Relaxed crystal structures

In3BiSe (P21/m), relaxed in r2SCAN+rVV10:
{"group": "P2_1/m", "cell": {"a": 6.88, "b": 4.4, "c": 10.348, "beta": 107}, "sites": [["In", "2e", 0.0309, 0.25, 0.1896], ["In", "2e", 0.3118, 0.25, 0.5364], ["In", "2e", 0.6664, 0.25, 0.9767], ["Bi", "2e", 0.4709, 0.25, 0.2182], ["Se", "2e", 0.9736, 0.25, 0.6491]]}

Cs3BiS4 (Pnma), relaxed in PBEsol:
{"group": "Pnma", "cell": {"a": 8.721, "b": 12.114, "c": 10.458}, "sites": [["Cs", "8d", 0.0356, 0.9572, 0.1807], ["Cs", "4c", 0.2023, 0.25, 0.4009], ["Bi", "4c", 0.3214, 0.25, 0.9476], ["S", "4c", 0.0826, 0.25, 0.0803], ["S", "4c", 0.2032, 0.25, 0.7289], ["S", "8d", 0.3857, 0.0213, 0.0184]]}

Cs2TlBiSe3 (P213), relaxed in r2SCAN+rVV10:
{"group": "P2_13", "cell": {"a": 10.168}, "sites": [["Cs", "4a", 0.5656, 0.5656, 0.5656], ["Cs", "4a", 0.8043, 0.8043, 0.8043], ["Tl", "4a", 0.0543, 0.0543, 0.0543], ["Bi", "4a", 0.2951, 0.2951, 0.2951], ["Se", "12b", 0.0434, 0.2754, 0.3671]]}

Cs2Pb2Se3 (P213), relaxed in r2SCAN+rVV10:
{"group": "P2_13", "cell": {"a": 10.065}, "sites": [["Cs", "4a", 0.5532, 0.5532, 0.5532], ["Cs", "4a", 0.8017, 0.8017, 0.8017], ["Pb", "4a", 0.043, 0.043, 0.043], ["Pb", "4a", 0.3132, 0.3132, 0.3132], ["Se", "12b", 0.0408, 0.2908, 0.366]]}

Cs2PtZnBi2 (P-4m2), relaxed in r2SCAN+rVV10:
{"group": "P-4m2", "cell": {"a": 5.017, "c": 8.253}, "sites": [["Pt", "1a", 0, 0, 0], ["Zn", "1b", 0.5, 0.5, 0], ["Bi", "2g", 0, 0.5, 0.1495], ["Cs", "2g", 0, 0.5, 0.6616]]}

Cs2TlBiS3 (Pnma), relaxed in r2SCAN+rVV10:
{"group": "Pnma", "cell": {"a": 10.405, "b": 7.824, "c": 12.644}, "sites": [["Cs", "4c", 0.7042, 0.25, 0.4739], ["Cs", "4c", 0.0262, 0.25, 0.7268], ["Bi", "4c", 0.3877, 0.25, 0.3309], ["Tl", "4c", 0.0942, 0.25, 0.4269], ["S", "4c", 0.351, 0.25, 0.5277], ["S", "8d", 0.2257, 0.0178, 0.2905]]}

Cs2TlBiS3 (P-1), relaxed in r2SCAN+rVV10:
{"group": "P-1", "cell": {"a": 10.014, "b": 12.434, "c": 16.169, "alpha": 95.11, "beta": 92.12, "gamma": 89.74}, "sites": [["Cs", "2i", -0.0093, 0.2986, 0.4353], ["Cs", "2i", 0.0183, 0.2565, 0.8602], ["Cs", "2i", 0.1736, 0.0139, 0.3292], ["Cs", "2i", 0.2061, 0.9596, 0.8941], ["Cs", "2i", 0.2388, 0.3939, 0.6598], ["Cs", "2i", 0.3221, 0.4761, 0.0852], ["Cs", "2i", 0.4817, 0.7831, 0.1539], ["Cs", "2i", 0.497, 0.3373, 0.3822], ["Tl", "2i", 0.0581, 0.5668, 0.8961], ["Tl", "2i", 0.1449, 0.4956, 0.2971], ["Tl", "2i", 0.4198, 0.0963, 0.1345], ["Tl", "2i", 0.4793, 0.0565, 0.6095], ["Bi", "2i", 0.1488, 0.0655, 0.5828], ["Bi", "2i", 0.1139, 0.1884, 0.1085], ["Bi", "2i", 0.3197, 0.6931, 0.4075], ["Bi", "2i", 0.3578, 0.6511, 0.8583], ["S", "2i", 0.0928, 0.7405, 0.3466], ["S", "2i", 0.1547, 0.9865, 0.1156], ["S", "2i", 0.1597, 0.6843, 0.7641], ["S", "2i", 0.2884, 0.8941, 0.5536], ["S", "2i", 0.2436, 0.5227, 0.4729], ["S", "2i", 0.2422, 0.1185, 0.7266], ["S", "2i", 0.2427, 0.716, 0.991], ["S", "2i", 0.2605, 0.2519, 0.2336], ["S", "2i", 0.3029, 0.1795, 0.5052], ["S", "2i", 0.2966, 0.2075, 0.0047], ["S", "2i", 0.3059, 0.4534, 0.8727], ["S", "2i", 0.4092, 0.5812, 0.2804]]}

Cs3BiSe4 (P21/c), relaxed in r2SCAN+rVV10:
{"group": "P2_1/c", "cell": {"a": 12.678, "b": 10.835, "c": 8.978, "beta": 91.81}, "sites": [["Cs", "4e", 0.9473, 0.1776, 0.0216], ["Cs", "4e", 0.5291, 0.1804, 0.0057], ["Cs", "4e", 0.222, 0.3948, 0.208], ["Bi", "4e", 0.2664, 0.9459, 0.3356], ["Se", "4e", 0.2437, 0.0789, 0.0907], ["Se", "4e", 0.2606, 0.7229, 0.2223], ["Se", "4e", 0.0384, 0.0241, 0.3827], ["Se", "4e", 0.4976, 0.0003, 0.3674]]}

Cs2BiGaGeSe3 (P-1), relaxed in PBEsol:
{"group": "P-1", "cell": {"a": 7.722, "b": 12.722, "c": 6.429, "alpha": 103.1, "beta": 113.84, "gamma": 89.13}, "sites": [["Cs", "2i", 0.1594, 0.6272, 0.0073], ["Cs", "2i", 0.2496, 0.8963, 0.6852], ["Ga", "2i", 0.3134, 0.265, 0.4035], ["Ge", "2i", 0.3138, 0.2638, 0.9013], ["Bi", "2i", 0.535, 0.406, 0.3328], ["Se", "2i", 0.0944, 0.3399, 0.5851], ["Se", "2i", 0.1361, 0.1439, 1.0088], ["Se", "2i", 0.4644, 0.1462, 0.6729]]}

Cs2TlBiSe3 (P-1), relaxed in r2SCAN+rVV10:
{"group": "P-1", "cell": {"a": 10.119, "b": 12.83, "c": 16.77, "alpha": 94.82, "beta": 92.62, "gamma": 89.43}, "sites": [["Cs", "2i", 0.9935, 0.3013, 0.4369], ["Cs", "2i", 0.025, 0.2612, 0.8611], ["Cs", "2i", 0.1607, 0.0194, 0.3306], ["Cs", "2i", 0.2077, 0.9602, 0.8964], ["Cs", "2i", 0.2397, 0.3932, 0.6615], ["Cs", "2i", 0.3149, 0.4775, 0.086], ["Cs", "2i", 0.4686, 0.7926, 0.157], ["Cs", "2i", 0.5085, 0.3402, 0.3794], ["Tl", "2i", 0.0565, 0.5694, 0.8875], ["Tl", "2i", 0.1406, 0.4995, 0.2991], ["Tl", "2i", 0.4244, 0.1012, 0.145], ["Tl", "2i", 0.4888, 0.0539, 0.6077], ["Bi", "2i", 0.1505, 0.0698, 0.58], ["Bi", "2i", 0.1148, 0.1866, 0.1068], ["Bi", "2i", 0.3204, 0.6933, 0.4083], ["Bi", "2i", 0.3637, 0.652, 0.8635], ["Se", "2i", 0.0839, 0.7448, 0.3466], ["Se", "2i", 0.1594, 0.981, 0.1172], ["Se", "2i", 0.1658, 0.691, 0.7611], ["Se", "2i", 0.291, 0.892, 0.5487], ["Se", "2i", 0.2454, 0.5182, 0.4742], ["Se", "2i", 0.2443, 0.1159, 0.7279], ["Se", "2i", 0.234, 0.7186, 0.9934], ["Se", "2i", 0.2551, 0.2581, 0.2376], ["Se", "2i", 0.3135, 0.185, 0.5036], ["Se", "2i", 0.3088, 0.2081, 0.0056], ["Se", "2i", 0.3117, 0.4494, 0.8745], ["Se", "2i", 0.4103, 0.5827, 0.2781]]}

Cs3BiSe4 (P212121), relaxed in r2SCAN+rVV10:
{"group": "P2_12_12_1", "cell": {"a": 10.464, "b": 10.835, "c": 11.398}, "sites": [["Cs", "4a", 0.5777, 0.5589, 0.5617], ["Cs", "4a", 0.8098, 0.8494, 0.7912], ["Cs", "4a", 0.0549, 0.0464, 0.0464], ["Bi", "4a", 0.2965, 0.2437, 0.2728], ["Se", "4a", 0.0323, 0.2587, 0.3046], ["Se", "4a", 0.9469, 0.2252, 0.4975], ["Se", "4a", 0.3459, 0.0087, 0.2395], ["Se", "4a", 0.2529, 0.3311, 0.0583]]}

Cs3BiSe4 (Pnma), relaxed in r2SCAN+rVV10:
{"group": "Pnma", "cell": {"a": 10.376, "b": 14.687, "c": 9.004}, "sites": [["Cs", "8d", 0.066, -0.0247, 0.2186], ["Cs", "4c", 0.1444, 0.25, 0.3552], ["Bi", "4c", 0.2735, 0.25, 0.933], ["Se", "4c", -0.025, 0.25, 0.9725], ["Se", "4c", 0.0259, 0.25, 0.7149], ["Se", "8d", 0.3363, 0.1074, 0.097]]}
